Relaxed structures from a DFT study of the reaction RuO4* → RuO3* + O* on Ru(0001) precovered with 5.9 CO per nm²

They can include metastable forms and reference structures, such as a clean host or a free molecule. Learned potentials proposed many of the starting structures, and made any amorphous part.

A slab (C6O6Ru64), relaxed in rev-vdW-DF2 with the first 32 atoms held:
76
Lattice="10.8425 0 0 -5.4212 9.3898 0 0 0 22.5" pbc="T T F"
Ru 0 1.565 6
Ru 2.711 1.565 6
Ru 5.421 1.565 6
Ru 8.132 1.565 6
Ru -1.355 3.912 6
Ru 1.355 3.912 6
Ru 4.066 3.912 6
Ru 6.777 3.912 6
Ru -2.711 6.26 6
Ru 0 6.26 6
Ru 2.711 6.26 6
Ru 5.421 6.26 6
Ru -4.066 8.607 6
Ru -1.355 8.607 6
Ru 1.355 8.607 6
Ru 4.066 8.607 6
Ru 1.355 0.783 8.138
Ru 4.066 0.783 8.138
Ru 6.777 0.783 8.138
Ru 9.487 0.783 8.138
Ru 0 3.13 8.138
Ru 2.711 3.13 8.138
Ru 5.421 3.13 8.138
Ru 8.132 3.13 8.138
Ru -1.355 5.477 8.138
Ru 1.355 5.477 8.138
Ru 4.066 5.477 8.138
Ru 6.777 5.477 8.138
Ru -2.711 7.825 8.138
Ru 0 7.825 8.138
Ru 2.711 7.825 8.138
Ru 5.421 7.825 8.138
Ru 0.006 6.253 10.23
Ru -1.351 8.608 10.25
Ru 5.419 1.541 10.252
Ru 0.01 1.561 10.274
Ru 2.726 1.554 10.267
Ru 8.127 1.567 10.27
Ru -1.356 3.898 10.257
Ru 1.363 3.92 10.282
Ru 4.066 3.909 10.251
Ru 6.783 3.925 10.25
Ru -2.714 6.261 10.251
Ru 2.7 6.255 10.269
Ru 5.446 6.251 10.25
Ru -4.071 8.607 10.262
Ru 1.363 8.609 10.269
Ru 4.073 8.586 10.277
Ru 1.338 0.8 12.32
Ru 4.065 0.79 12.323
Ru 6.81 0.783 12.318
Ru 9.484 0.777 12.322
Ru -0.005 3.101 12.317
Ru 8.136 3.112 12.316
Ru 2.723 7.878 12.321
Ru 2.684 3.1 12.355
Ru 5.438 3.083 12.425
Ru -1.363 5.43 12.411
Ru 1.359 5.451 12.374
Ru 6.787 5.468 12.381
Ru 0.042 7.842 12.423
Ru -2.724 7.857 12.412
Ru 5.408 7.866 12.373
Ru 4.038 5.465 12.462
C 5.345 6.178 13.83
C 2.744 4.928 13.922
C 5.506 2.9 14.316
C -1.395 5.207 14.296
C 0.393 7.92 14.285
C -2.802 8.162 14.288
O 5.545 6.328 14.993
O 2.575 4.755 15.078
O -1.419 5.088 15.445
O 0.588 7.962 15.425
O -2.825 8.333 15.429
O 5.536 2.807 15.466
